Relaxed structures: Fm-3m NdSe(100) on P6422 TaSi2(0001)

8 cells of NdSe(100) on 7 of TaSi2(0001), with [01-1] along [1-100]; the film is strained by −1.0% and −2.0% in the plane and +0.5% along its normal. The learned potential PET-MAD placed the film on the substrate, for up to three pairs of terminations. DFT then relaxed up to 6 Å on each side of the interface, with the rest of the substrate held and the rest of the film rigid, and the same atoms of each slab alone.

The interface (32 Nd, 32 Se, 84 Si and 42 Ta atoms), relaxed in r2SCAN+rVV10:
190
Lattice="0 8.2571 0 -16.6852 -4.1285 0 0 0 38.4" pbc="T T F"
Si -13.146 -0.725 7.565
Si -8.379 -0.725 7.565
Si -3.612 -0.725 7.565
Si -15.462 0.728 7.565
Si -10.694 0.728 7.565
Si -5.927 0.728 7.565
Si -1.16 0.728 7.565
Si -15.53 3.403 7.565
Si -10.762 3.403 7.565
Si -5.995 3.403 7.565
Si -1.228 3.403 7.565
Si -13.078 4.857 7.565
Si -8.311 4.857 7.565
Si -3.544 4.857 7.565
Ta -15.492 -2.064 7.672
Ta -10.725 -2.064 7.672
Ta -13.109 2.064 7.672
Ta -8.341 2.064 7.672
Ta -3.574 2.064 7.672
Ta -5.958 6.193 7.672
Ta -1.191 6.193 7.672
Si -11.919 -2.821 9.769
Si -14.298 -1.311 9.768
Si -9.531 -1.311 9.768
Ta -11.919 0 9.765
Ta -7.152 0 9.765
Ta -2.385 0 9.765
Si -14.303 1.307 9.769
Si -9.536 1.307 9.769
Si -4.768 1.307 9.769
Si -0.001 1.307 9.769
Si -16.682 2.818 9.768
Si -11.915 2.818 9.768
Si -7.148 2.818 9.768
Si -2.38 2.818 9.768
Ta -14.303 4.128 9.765
Ta -9.536 4.128 9.765
Ta -4.768 4.128 9.765
Ta -0.001 4.128 9.765
Si -7.152 5.436 9.769
Si -2.385 5.436 9.769
Si -4.764 6.946 9.768
Si -15.546 -3.463 11.936
Ta -13.11 -2.064 11.932
Ta -8.343 -2.064 11.932
Si -15.443 -0.662 11.934
Si -10.675 -0.662 11.934
Si -5.908 -0.662 11.934
Si -13.162 0.665 11.936
Si -8.395 0.665 11.936
Si -3.627 0.665 11.936
Ta -15.494 2.064 11.932
Ta -10.726 2.064 11.932
Ta -5.959 2.064 11.932
Ta -1.192 2.064 11.932
Si -13.059 3.466 11.934
Si -8.292 3.466 11.934
Si -3.525 3.466 11.934
Si -10.778 4.794 11.936
Si -6.011 4.794 11.936
Si -1.244 4.794 11.936
Ta -3.576 6.193 11.932
Si -1.141 7.595 11.934
Ta -15.494 -2.063 14.118
Ta -10.721 -2.061 14.122
Si -13.181 -0.658 14.126
Si -8.412 -0.659 14.131
Si -3.649 -0.657 14.117
Si -15.432 0.656 14.119
Si -10.653 0.659 14.117
Si -5.891 0.66 14.131
Si -1.121 0.66 14.126
Ta -13.11 2.065 14.134
Ta -8.344 2.066 14.136
Ta -3.582 2.063 14.122
Si -15.556 3.474 14.119
Si -10.791 3.475 14.12
Si -6.029 3.472 14.131
Si -1.257 3.474 14.13
Si -13.046 4.785 14.13
Si -8.273 4.787 14.131
Si -3.511 4.784 14.12
Ta -5.959 6.194 14.135
Ta -1.192 6.195 14.134
Si -16.671 -2.829 16.326
Si -11.905 -2.832 16.31
Si -14.317 -1.296 16.326
Ta -16.67 -0.013 16.294
Ta -11.9 -0.007 16.264
Ta -7.151 0.001 16.282
Ta -2.402 0.01 16.264
Si -14.333 1.32 16.349
Si -16.654 2.812 16.349
Si -11.882 2.816 16.335
Si -7.131 2.824 16.348
Si -2.397 2.835 16.311
Ta -14.318 4.144 16.294
Ta -9.536 4.129 16.283
Ta -4.766 4.13 16.282
Si -7.171 5.437 16.348
Si -2.421 5.444 16.335
Si -9.537 -1.307 16.37
Si -9.545 1.314 16.362
Si -4.765 1.31 16.37
Si -4.757 6.946 16.361
Ta -13.095 -2.066 18.374
Si -13.079 0.699 18.418
Ta -1.206 2.072 18.374
Si -13.106 3.444 18.445
Si -1.196 4.818 18.445
Si -1.222 7.563 18.418
Si -5.988 -0.711 18.499
Si -8.312 0.717 18.499
Ta -5.982 2.078 18.513
Si -8.368 3.438 18.526
Si -5.933 4.824 18.525
Ta -8.319 6.185 18.514
Si -10.808 -0.724 18.588
Si -3.493 0.729 18.587
Ta -15.493 2.067 18.606
Ta -10.743 2.073 18.564
Si -3.596 3.424 18.599
Si -10.705 4.838 18.6
Ta -3.558 6.189 18.564
Si -15.426 -3.393 18.699
Si -15.56 -0.73 18.699
Nd -13.523 -0.057 21.068
Nd -9.33 -0.013 21.073
Nd -4.971 0.021 21.073
Nd -0.779 0.065 21.067
Nd -9.331 4.144 21.194
Nd -4.971 4.122 21.194
Nd -0.802 4.088 21.154
Nd -13.499 4.177 21.153
Se -15.493 2.069 21.447
Se -11.387 2.056 21.433
Se -7.095 2.075 21.43
Se -7.206 6.191 21.429
Se -2.914 6.209 21.433
Se -11.411 -2.063 21.675
Se -2.89 2.072 21.675
Se -15.493 -2.06 21.796
Se -9.231 0.012 24.346
Se -5.069 0.001 24.346
Se -13.405 0.015 24.392
Se -0.895 -0.003 24.393
Se -13.403 4.125 24.407
Se -9.232 4.128 24.379
Se -5.068 4.141 24.379
Se -0.896 4.144 24.406
Nd -11.324 -2.059 24.55
Nd -15.492 2.07 24.49
Nd -11.301 2.068 24.475
Nd -7.126 2.072 24.462
Nd -2.976 2.071 24.55
Nd -7.173 6.198 24.462
Nd -2.999 6.201 24.476
Nd -15.492 -2.058 24.605
Se -15.492 -2.057 27.419
Se -11.321 -2.057 27.419
Se -15.492 2.071 27.419
Se -11.321 2.071 27.419
Se -7.149 2.071 27.419
Se -2.978 2.071 27.419
Se -7.149 6.2 27.419
Se -2.978 6.2 27.419
Nd -13.407 0.006 27.459
Nd -9.236 0.006 27.459
Nd -5.064 0.006 27.459
Nd -0.893 0.006 27.459
Nd -13.407 4.135 27.459
Nd -9.236 4.135 27.459
Nd -5.064 4.135 27.459
Nd -0.893 4.135 27.459
Nd -15.493 -2.054 30.34
Nd -11.322 -2.054 30.34
Nd -15.493 2.074 30.34
Nd -11.322 2.074 30.34
Nd -7.151 2.074 30.34
Nd -2.98 2.074 30.34
Nd -7.151 6.203 30.34
Nd -2.98 6.203 30.34
Se -13.407 0.01 30.679
Se -9.236 0.011 30.679
Se -5.064 0.01 30.679
Se -0.893 0.011 30.679
Se -13.407 4.139 30.679
Se -9.236 4.139 30.679
Se -5.064 4.139 30.679
Se -0.893 4.139 30.679

The slab of P6422 TaSi2(0001) alone (84 Si and 42 Ta atoms), relaxed in r2SCAN+rVV10:
126
Lattice="0 8.2571 0 -16.6852 -4.1285 0 0 0 24" pbc="T T F"
Si -13.146 -0.725 6.538
Si -8.379 -0.725 6.538
Si -3.612 -0.725 6.538
Si -15.462 0.728 6.538
Si -10.694 0.728 6.538
Si -5.927 0.728 6.538
Si -1.16 0.728 6.538
Si -15.53 3.403 6.538
Si -10.762 3.403 6.538
Si -5.995 3.403 6.538
Si -1.228 3.403 6.538
Si -13.078 4.857 6.538
Si -8.311 4.857 6.538
Si -3.544 4.857 6.538
Ta -15.492 -2.064 6.646
Ta -10.725 -2.064 6.646
Ta -13.109 2.064 6.646
Ta -8.341 2.064 6.646
Ta -3.574 2.064 6.646
Ta -5.958 6.193 6.646
Ta -1.191 6.193 6.646
Si -11.919 -2.821 8.742
Si -14.298 -1.311 8.742
Si -9.531 -1.311 8.742
Ta -11.919 0 8.739
Ta -7.152 0 8.739
Ta -2.385 0 8.739
Si -14.303 1.307 8.742
Si -9.536 1.307 8.742
Si -4.768 1.307 8.742
Si -0.001 1.307 8.742
Si -16.682 2.818 8.742
Si -11.915 2.818 8.742
Si -7.148 2.818 8.742
Si -2.38 2.818 8.742
Ta -14.303 4.128 8.739
Ta -9.536 4.128 8.739
Ta -4.768 4.128 8.739
Ta -0.001 4.128 8.739
Si -7.152 5.436 8.742
Si -2.385 5.436 8.742
Si -4.764 6.946 8.742
Si -15.546 -3.463 10.909
Ta -13.11 -2.064 10.905
Ta -8.343 -2.064 10.905
Si -15.443 -0.662 10.907
Si -10.675 -0.662 10.907
Si -5.908 -0.662 10.907
Si -13.162 0.665 10.909
Si -8.395 0.665 10.909
Si -3.627 0.665 10.909
Ta -15.494 2.064 10.905
Ta -10.726 2.064 10.905
Ta -5.959 2.064 10.905
Ta -1.192 2.064 10.905
Si -13.059 3.466 10.907
Si -8.292 3.466 10.907
Si -3.525 3.466 10.907
Si -10.778 4.794 10.909
Si -6.011 4.794 10.909
Si -1.244 4.794 10.909
Ta -3.576 6.193 10.905
Si -1.141 7.595 10.907
Ta -15.495 -2.052 13.09
Ta -10.726 -2.073 13.091
Si -13.16 -0.664 13.11
Si -8.4 -0.666 13.095
Si -3.641 -0.659 13.116
Si -15.439 0.67 13.092
Si -10.679 0.654 13.105
Si -5.895 0.66 13.116
Si -1.136 0.666 13.096
Ta -13.11 2.066 13.09
Ta -8.345 2.056 13.091
Ta -3.58 2.064 13.09
Si -15.542 3.477 13.103
Si -10.779 3.461 13.094
Si -6.018 3.465 13.096
Si -1.253 3.474 13.101
Si -13.06 4.795 13.108
Si -8.284 4.783 13.102
Si -3.515 4.793 13.097
Ta -5.955 6.193 13.091
Ta -1.19 6.202 13.09
Si -11.918 -2.86 15.31
Si -14.308 -1.263 15.308
Si -9.528 -1.334 15.286
Ta -16.683 0.014 15.272
Ta -11.919 -0.012 15.31
Ta -7.157 -0.026 15.285
Ta -2.38 0.024 15.288
Si -9.532 1.247 15.283
Si -14.313 1.307 15.284
Si -4.771 1.307 15.329
Si -0.008 1.338 15.286
Si -11.906 2.827 15.288
Si -7.147 2.802 15.288
Si -2.407 2.852 15.293
Ta -14.302 4.143 15.305
Ta -9.537 4.118 15.28
Ta -4.767 4.13 15.265
Si -7.126 5.402 15.292
Si -2.386 5.454 15.291
Si -4.763 6.947 15.334
Si -0.003 7.012 15.28
Ta -13.114 -2.053 17.381
Ta -10.748 1.948 17.364
Ta -6.056 1.976 17.402
Ta -15.465 2.193 17.358
Ta -1.151 2.23 17.367
Ta -8.387 6.025 17.363
Ta -3.484 6.261 17.407
Si -15.55 -3.279 17.514
Si -10.666 -0.825 17.525
Si -13.225 0.725 17.549
Si -8.378 3.273 17.491
Si -13.002 3.387 17.543
Si -1.131 4.975 17.502
Si -15.492 -0.564 17.608
Si -8.429 0.548 17.59
Si -3.789 3.378 17.624
Si -10.756 4.744 17.593
Si -5.793 4.882 17.604
Si -1.102 7.685 17.585
Si -6.298 -0.65 17.737
Si -3.212 0.629 17.754

The strained slab of Fm-3m NdSe(100) alone (32 Nd and 32 Se atoms), relaxed in r2SCAN+rVV10:
64
Lattice="0 8.2571 0 -16.6852 -4.1285 0 0 0 23.04" pbc="T T F"
Se -15.493 -2.053 6.865
Se -11.321 -2.053 6.865
Se -15.493 2.075 6.865
Se -11.321 2.075 6.865
Se -7.15 2.075 6.865
Se -2.979 2.075 6.865
Se -7.15 6.204 6.865
Se -2.979 6.204 6.865
Nd -13.407 0.011 7.286
Nd -9.236 0.011 7.286
Nd -5.064 0.011 7.286
Nd -0.893 0.011 7.286
Nd -13.407 4.14 7.286
Nd -9.236 4.14 7.286
Nd -5.064 4.14 7.286
Nd -0.893 4.14 7.286
Nd -15.492 -2.055 9.953
Nd -11.321 -2.055 9.953
Nd -15.492 2.074 9.953
Nd -11.321 2.074 9.953
Nd -7.149 2.074 9.953
Nd -2.978 2.074 9.953
Nd -7.15 6.202 9.952
Nd -2.978 6.202 9.953
Se -13.406 0.009 10.137
Se -9.235 0.009 10.137
Se -5.064 0.009 10.137
Se -0.892 0.009 10.137
Se -13.406 4.138 10.137
Se -9.235 4.138 10.137
Se -5.064 4.138 10.137
Se -0.892 4.138 10.137
Se -15.491 -2.057 13.019
Se -11.319 -2.057 13.019
Se -15.491 2.072 13.019
Se -11.319 2.072 13.019
Se -7.148 2.072 13.019
Se -2.977 2.072 13.019
Se -7.148 6.2 13.019
Se -2.977 6.2 13.019
Nd -13.405 0.007 13.059
Nd -9.234 0.007 13.059
Nd -5.063 0.007 13.059
Nd -0.891 0.006 13.059
Nd -13.405 4.135 13.059
Nd -9.234 4.135 13.059
Nd -5.063 4.135 13.059
Nd -0.891 4.135 13.059
Nd -15.492 -2.054 15.94
Nd -11.321 -2.054 15.94
Nd -15.492 2.075 15.94
Nd -11.321 2.075 15.94
Nd -7.149 2.075 15.94
Nd -2.978 2.075 15.94
Nd -7.149 6.204 15.94
Nd -2.978 6.204 15.94
Se -13.405 0.011 16.279
Se -9.234 0.011 16.279
Se -5.063 0.011 16.279
Se -0.892 0.011 16.279
Se -13.405 4.14 16.279
Se -9.234 4.14 16.279
Se -5.063 4.14 16.279
Se -0.892 4.14 16.279
